Relaxed structures from a DFT study of the reaction Cl* + H* → HCl(g) (recombinative desorption) at two neighbouring atoms of a step's edge (C-Cl and C-H) on otherwise H-covered 4H-SiC(0001) with bilayer steps

They can include metastable forms and reference structures, such as a clean host or a free molecule. Learned potentials proposed many of the starting structures, and made any amorphous part.

A slab (C80ClH63Si80), relaxed in r2SCAN+rVV10 with the first 96 atoms held:
224
Lattice="12.2996 0 0 0 21.3035 0 0 0 20" pbc="T T F"
H 0 1.775 6
H 3.075 1.775 6
H 6.15 1.775 6
H 9.225 1.775 6
H 1.537 4.438 6
H 4.612 4.438 6
H 7.687 4.438 6
H 10.762 4.438 6
H 0 7.101 6
H 3.075 7.101 6
H 6.15 7.101 6
H 9.225 7.101 6
H 1.537 9.764 6
H 4.612 9.764 6
H 7.687 9.764 6
H 10.762 9.764 6
H 0 12.427 6
H 3.075 12.427 6
H 6.15 12.427 6
H 9.225 12.427 6
H 1.537 15.09 6
H 4.612 15.09 6
H 7.687 15.09 6
H 10.762 15.09 6
H 0 17.753 6
H 3.075 17.753 6
H 6.15 17.753 6
H 9.225 17.753 6
H 1.537 20.416 6
H 4.612 20.416 6
H 7.687 20.416 6
H 10.762 20.416 6
C 0 1.775 7.08
C 3.075 1.775 7.08
C 6.15 1.775 7.08
C 9.225 1.775 7.08
C 1.537 4.438 7.08
C 4.612 4.438 7.08
C 7.687 4.438 7.08
C 10.762 4.438 7.08
C 0 7.101 7.08
C 3.075 7.101 7.08
C 6.15 7.101 7.08
C 9.225 7.101 7.08
C 1.537 9.764 7.08
C 4.612 9.764 7.08
C 7.687 9.764 7.08
C 10.762 9.764 7.08
C 0 12.427 7.08
C 3.075 12.427 7.08
C 6.15 12.427 7.08
C 9.225 12.427 7.08
C 1.537 15.09 7.08
C 4.612 15.09 7.08
C 7.687 15.09 7.08
C 10.762 15.09 7.08
C 0 17.753 7.08
C 3.075 17.753 7.08
C 6.15 17.753 7.08
C 9.225 17.753 7.08
C 1.537 20.416 7.08
C 4.612 20.416 7.08
C 7.687 20.416 7.08
C 10.762 20.416 7.08
Si 0 0 7.707
Si 3.075 0 7.707
Si 6.15 0 7.707
Si 9.225 0 7.707
Si 1.537 2.663 7.707
Si 4.612 2.663 7.707
Si 7.687 2.663 7.707
Si 10.762 2.663 7.707
Si 0 5.326 7.707
Si 3.075 5.326 7.707
Si 6.15 5.326 7.707
Si 9.225 5.326 7.707
Si 1.537 7.989 7.707
Si 4.612 7.989 7.707
Si 7.687 7.989 7.707
Si 10.762 7.989 7.707
Si 0 10.652 7.707
Si 3.075 10.652 7.707
Si 6.15 10.652 7.707
Si 9.225 10.652 7.707
Si 1.537 13.315 7.707
Si 4.612 13.315 7.707
Si 7.687 13.315 7.707
Si 10.762 13.315 7.707
Si 0 15.978 7.707
Si 3.075 15.978 7.707
Si 6.15 15.978 7.707
Si 9.225 15.978 7.707
Si 1.537 18.641 7.707
Si 4.612 18.641 7.707
Si 7.687 18.641 7.707
Si 10.762 18.641 7.707
C 0 0.004 9.545
C 3.075 0.004 9.546
C 6.15 0.004 9.546
C 9.225 0.004 9.545
C 1.538 2.646 9.578
C 4.612 2.645 9.578
C 7.687 2.646 9.578
C 10.762 2.647 9.578
C 0 5.295 9.601
C 3.076 5.293 9.599
C 6.149 5.293 9.599
C 9.225 5.295 9.601
C 1.538 7.967 9.604
C 4.612 7.976 9.619
C 7.687 7.967 9.604
C 10.762 7.967 9.603
C 0.002 10.643 9.612
C 9.223 10.643 9.612
C 3.074 10.653 9.622
C 6.151 10.653 9.622
C 1.527 13.328 9.578
C 4.612 13.323 9.598
C 7.698 13.328 9.578
C 10.762 13.32 9.595
C 3.074 15.995 9.6
C 6.151 15.995 9.6
C 9.227 15.997 9.599
C 12.298 15.997 9.599
C 1.537 18.676 9.649
C 4.612 18.675 9.649
C 7.688 18.676 9.649
C 10.762 18.677 9.649
Si 0 1.753 10.172
Si 3.075 1.752 10.172
Si 6.15 1.752 10.172
Si 9.225 1.753 10.172
Si 1.537 4.396 10.228
Si 4.612 4.395 10.228
Si 7.688 4.396 10.228
Si 10.762 4.397 10.23
Si 0 7.064 10.234
Si 3.072 7.06 10.233
Si 6.152 7.06 10.233
Si 9.225 7.064 10.234
Si 10.762 9.744 10.245
Si 0.001 12.431 10.204
Si 3.058 12.45 10.206
Si 6.166 12.45 10.206
Si 9.223 12.431 10.204
Si 1.534 15.101 10.21
Si 4.612 15.102 10.216
Si 7.69 15.101 10.21
Si 10.762 15.101 10.214
Si -0.001 17.772 10.244
Si 3.074 17.77 10.244
Si 6.15 17.771 10.244
Si 9.225 17.772 10.244
Si 1.539 9.743 10.252
Si 7.686 9.743 10.252
Si 4.612 9.765 10.255
Si 1.537 20.493 10.256
Si 4.612 20.493 10.256
Si 7.688 20.493 10.256
Si 10.762 20.494 10.255
H 0.01 12.467 11.695
H 2.974 12.54 11.679
H 6.251 12.539 11.679
H 9.214 12.467 11.695
H 1.534 15.084 11.7
H 4.613 15.098 11.706
H 7.691 15.084 11.7
H 10.762 15.093 11.704
H 0 17.737 11.736
H 3.074 17.736 11.736
H 6.151 17.736 11.736
H 9.225 17.737 11.736
C -0.001 1.58 12.047
C 3.074 1.579 12.047
C 6.15 1.58 12.047
C 9.226 1.58 12.047
C 1.535 4.28 12.115
C 4.612 4.279 12.115
C 7.69 4.281 12.115
C 10.762 4.287 12.117
C -0.001 6.985 12.121
C 3.07 6.961 12.116
C 6.155 6.961 12.116
C 9.226 6.985 12.121
C 1.544 9.621 12.129
C 7.681 9.621 12.129
C 10.762 9.631 12.121
C 4.612 9.575 12.161
Si 1.537 0.512 12.345
Si 4.612 0.512 12.346
Si 7.688 0.512 12.346
Si 10.762 0.511 12.345
H 10.762 10.644 12.547
H 1.562 10.63 12.565
H 7.663 10.63 12.565
Si 3.074 3.352 12.718
Si 6.151 3.352 12.718
Si 9.227 3.353 12.718
Si 12.298 3.353 12.718
Si 1.53 6.066 12.733
Si 4.612 6.065 12.733
Si 7.694 6.066 12.733
Si 10.762 6.078 12.734
Si 3.052 8.715 12.769
Si 6.173 8.715 12.769
Si 9.227 8.762 12.754
Si 12.298 8.762 12.754
Cl 4.612 11.117 13.157
H 1.537 21.194 13.697
H 4.612 21.194 13.697
H 7.688 21.195 13.697
H 10.763 21.192 13.696
H -0.001 3.344 14.209
H 3.074 3.345 14.208
H 6.151 3.345 14.208
H 9.225 3.344 14.209
H 1.535 6.079 14.224
H 4.613 6.083 14.223
H 7.69 6.079 14.224
H 10.762 6.086 14.226
H 9.23 8.762 14.244
H 12.294 8.762 14.244
H 3.076 8.716 14.254
H 6.149 8.716 14.254
